Relaxed structures: P42/mnm CoF2(110) on Pnma TcP3(100)

3 cells of CoF2(110) on 4 of TcP3(100), with [001] along [010]; the film is strained by +4.4% and −2.3% in the plane and +0.5% along its normal. The learned potential PET-MAD placed the film on the substrate, for up to three pairs of terminations. DFT then relaxed up to 6 Å on each side of the interface, with the rest of the substrate held and the rest of the film rigid, and the same atoms of each slab alone.

The interface (36 Co, 72 F, 72 P and 24 Tc atoms), relaxed in r2SCAN+rVV10:
204
Lattice="3.1055 0 0 0 20.5174 0 0 0 56" pbc="T T F"
P 2.317 2.448 7.075
P 2.317 7.577 7.075
P 2.317 12.707 7.075
P 2.317 17.836 7.075
Tc 0.767 0.881 7.977
Tc 0.767 6.011 7.977
Tc 0.767 11.14 7.977
Tc 0.767 16.269 7.977
P 2.319 4.252 8.292
P 2.319 9.382 8.292
P 2.319 14.511 8.292
P 2.319 19.64 8.292
P 0.775 1.855 9.964
P 0.775 6.985 9.964
P 0.775 12.114 9.964
P 0.775 17.243 9.964
P 2.326 3.37 10.337
P 2.326 8.499 10.337
P 2.326 13.628 10.337
P 2.326 18.758 10.337
P 0.776 0.92 11.964
P 0.776 6.05 11.964
P 0.776 11.179 11.964
P 0.776 16.308 11.964
Tc 2.329 4.364 12.454
Tc 2.329 9.493 12.454
Tc 2.329 14.622 12.454
Tc 2.329 19.752 12.454
P 0.776 2.677 13.32
P 0.776 7.806 13.32
P 0.776 12.936 13.32
P 0.776 18.065 13.32
P 2.329 0.113 14.65
P 2.329 5.242 14.65
P 2.329 10.371 14.65
P 2.329 15.5 14.65
Tc 0.776 1.799 15.515
Tc 0.776 6.928 15.515
Tc 0.776 12.058 15.515
Tc 0.776 17.187 15.515
P 2.329 3.485 16.005
P 2.329 8.614 16.005
P 2.329 13.744 16.005
P 2.329 18.873 16.005
P 0.776 0.754 17.629
P 0.776 5.883 17.629
P 0.776 11.012 17.629
P 0.776 16.142 17.629
P 2.329 4.376 18.013
P 2.329 9.505 18.013
P 2.329 14.634 18.013
P 2.329 19.764 18.013
P 0.776 1.644 19.636
P 0.776 6.774 19.636
P 0.776 11.903 19.636
P 0.776 17.032 19.636
Tc 2.329 3.33 20.126
Tc 2.329 8.46 20.126
Tc 2.329 13.589 20.126
Tc 2.329 18.718 20.126
P 0.776 5.017 20.991
P 0.776 10.146 20.991
P 0.776 15.275 20.991
P 0.776 20.405 20.991
P 2.329 2.452 22.321
P 2.329 7.581 22.321
P 2.329 12.711 22.321
P 2.329 17.84 22.321
Tc 0.776 0.766 23.187
Tc 0.776 5.895 23.187
Tc 0.776 11.024 23.187
Tc 0.776 16.154 23.187
P 2.329 4.208 23.666
P 2.326 9.344 23.692
P 2.333 14.469 23.677
P 2.331 19.592 23.694
P 0.77 1.804 25.264
P 0.762 6.937 25.304
P 0.793 12.05 25.274
P 0.782 17.162 25.334
P 2.323 3.318 25.675
P 2.316 8.439 25.723
P 2.351 13.568 25.704
P 2.341 18.683 25.729
P 0.779 0.919 27.256
P 0.735 6.01 27.289
P 0.787 11.09 27.254
P 0.782 16.248 27.369
Tc 2.287 4.311 27.667
Tc 2.325 19.71 27.718
Tc 2.346 9.397 27.772
Tc 2.305 14.477 27.752
P 0.755 2.659 28.597
P 0.836 12.783 28.61
P 0.748 7.754 28.681
P 0.876 18.07 28.677
F 2.072 5.171 29.712
F 1.995 0.213 29.765
F 1.825 14.947 29.911
F 2.662 10.266 30.03
Co 1.275 11.439 30.791
Co 0.46 6.995 30.878
Co 0.364 0.646 31.045
Co 1.686 17.883 31.04
Co 0.162 14.618 31.215
Co 1.892 3.941 31.253
F 0.142 16.587 31.279
F 0.159 19.176 31.337
F 0.309 2.662 31.399
F 2.926 12.593 31.425
F 0.385 5.266 31.689
F 1.99 7.591 32.014
F 1.875 0.711 32.367
F 1.674 14.548 32.469
F 1.589 10.887 32.89
F 1.748 17.781 33.092
F 1.815 3.905 33.219
F 0.219 8.849 34.245
F 0.241 6.199 34.331
Co 1.793 7.522 34.304
Co 0.127 10.946 34.265
Co 1.804 0.652 34.373
Co 0.237 4.037 34.434
F 0.15 12.979 34.379
Co 1.71 14.353 34.424
Co 0.2 17.77 34.366
F 0.247 19.832 34.371
F 0.252 1.984 34.469
F 0.161 15.699 34.456
F 1.758 4.104 35.666
F 1.758 10.943 35.666
F 1.758 17.782 35.666
F 1.759 0.679 36.378
F 1.759 7.518 36.378
F 1.759 14.357 36.378
Co 0.206 0.682 37.668
F 0.207 2.76 37.668
Co 1.759 4.101 37.668
F 0.205 5.443 37.668
Co 0.206 7.521 37.668
F 0.207 9.599 37.668
Co 1.759 10.941 37.668
F 0.205 12.282 37.668
Co 0.206 14.36 37.668
F 0.207 16.438 37.668
Co 1.759 17.78 37.668
F 0.205 19.122 37.668
F 1.758 0.684 38.959
F 1.758 7.524 38.959
F 1.758 14.363 38.959
F 1.759 4.098 39.671
F 1.759 10.937 39.671
F 1.759 17.776 39.671
Co 1.759 0.682 40.961
F 0.205 2.024 40.961
Co 0.206 4.101 40.961
F 0.207 6.179 40.961
Co 1.759 7.521 40.961
F 0.205 8.863 40.961
Co 0.206 10.94 40.961
F 0.207 13.018 40.961
Co 1.759 14.36 40.961
F 0.205 15.702 40.961
Co 0.206 17.78 40.961
F 0.207 19.857 40.961
F 1.758 4.104 42.251
F 1.758 10.943 42.251
F 1.758 17.782 42.251
F 1.759 0.679 42.964
F 1.759 7.518 42.964
F 1.759 14.357 42.964
Co 0.207 0.679 44.23
Co 0.207 7.518 44.23
Co 0.207 14.357 44.23
F 0.208 2.749 44.257
Co 1.76 4.1 44.297
F 0.207 5.452 44.258
F 0.208 9.588 44.257
Co 1.76 10.939 44.297
F 0.207 12.291 44.258
F 0.208 16.427 44.257
Co 1.76 17.778 44.297
F 0.207 19.13 44.258
F 1.759 0.68 45.537
F 1.759 7.519 45.537
F 1.759 14.359 45.537
F 1.758 4.103 46.3
F 1.758 10.942 46.3
F 1.758 17.781 46.3
Co 1.763 0.683 47.51
Co 1.763 7.522 47.51
Co 1.763 14.362 47.51
F 0.209 1.937 47.704
Co 0.207 4.101 47.718
F 0.211 6.268 47.709
F 0.209 8.776 47.704
Co 0.207 10.94 47.718
F 0.211 13.107 47.709
F 0.209 15.615 47.704
Co 0.207 17.779 47.718
F 0.211 19.947 47.709
F 1.759 4.104 48.858
F 1.759 10.943 48.858
F 1.759 17.782 48.858

The strained slab of P42/mnm CoF2(110) alone (36 Co and 72 F atoms), relaxed in r2SCAN+rVV10:
108
Lattice="3.1055 0 0 0 20.5174 0 0 0 33.6" pbc="T T F"
F 1.763 0.726 7.263
F 1.762 7.57 7.26
F 1.765 14.41 7.271
Co 0.21 0.658 8.431
F 0.216 2.828 8.42
Co 0.209 7.495 8.428
F 0.21 9.668 8.415
Co 0.212 14.341 8.437
F 0.205 16.513 8.421
F 0.217 5.367 8.46
F 0.209 12.214 8.458
F 0.205 19.05 8.451
Co 1.769 4.074 8.591
Co 1.763 10.916 8.586
Co 1.758 17.758 8.588
F 1.763 0.682 9.834
F 1.761 7.522 9.832
F 1.764 14.366 9.838
F 1.762 4.098 10.565
F 1.761 10.94 10.562
F 1.76 17.778 10.563
Co 1.761 0.673 11.828
F 0.208 2.037 11.849
Co 1.759 7.511 11.827
F 0.206 8.876 11.849
Co 1.762 14.352 11.831
F 0.209 15.715 11.849
Co 0.208 4.094 11.874
F 0.206 6.152 11.857
Co 0.208 10.934 11.873
F 0.21 12.992 11.861
Co 0.208 17.773 11.873
F 0.208 19.832 11.853
F 1.761 4.097 13.15
F 1.761 10.936 13.15
F 1.761 17.775 13.15
F 1.761 0.671 13.863
F 1.761 7.51 13.863
F 1.761 14.35 13.863
Co 0.208 0.674 15.153
F 0.209 2.752 15.153
Co 1.761 4.094 15.153
F 0.207 5.436 15.153
Co 0.208 7.513 15.153
F 0.209 9.591 15.153
Co 1.761 10.933 15.153
F 0.207 12.275 15.153
Co 0.208 14.353 15.153
F 0.209 16.43 15.153
Co 1.761 17.772 15.153
F 0.207 19.114 15.153
F 1.761 0.677 16.443
F 1.761 7.516 16.443
F 1.761 14.355 16.443
F 1.761 4.091 17.155
F 1.761 10.93 17.155
F 1.761 17.769 17.155
Co 1.761 0.674 18.445
F 0.207 2.017 18.445
Co 0.208 4.094 18.445
F 0.209 6.172 18.445
Co 1.761 7.514 18.445
F 0.207 8.856 18.445
Co 0.208 10.933 18.445
F 0.209 13.011 18.445
Co 1.761 14.353 18.445
F 0.207 15.695 18.445
Co 0.208 17.772 18.445
F 0.209 19.85 18.445
F 1.761 4.097 19.736
F 1.761 10.936 19.736
F 1.761 17.775 19.736
F 1.761 0.671 20.448
F 1.761 7.51 20.448
F 1.761 14.35 20.448
Co 0.209 0.672 21.714
F 0.21 2.741 21.741
F 0.209 5.444 21.743
Co 0.209 7.511 21.714
F 0.21 9.581 21.741
F 0.209 12.283 21.743
Co 0.209 14.35 21.714
F 0.21 16.42 21.741
F 0.209 19.122 21.743
Co 1.762 4.093 21.782
Co 1.762 10.932 21.782
Co 1.762 17.771 21.782
F 1.762 0.673 23.022
F 1.762 7.512 23.022
F 1.762 14.351 23.022
F 1.76 4.096 23.784
F 1.76 10.935 23.784
F 1.76 17.774 23.784
Co 1.765 0.676 24.995
Co 1.765 7.515 24.995
Co 1.765 14.354 24.995
F 0.212 1.93 25.188
Co 0.209 4.093 25.202
F 0.213 6.261 25.194
F 0.212 8.769 25.188
Co 0.209 10.932 25.202
F 0.213 13.1 25.194
F 0.212 15.608 25.188
Co 0.209 17.771 25.202
F 0.213 19.939 25.194
F 1.761 4.096 26.343
F 1.761 10.935 26.343
F 1.761 17.774 26.343
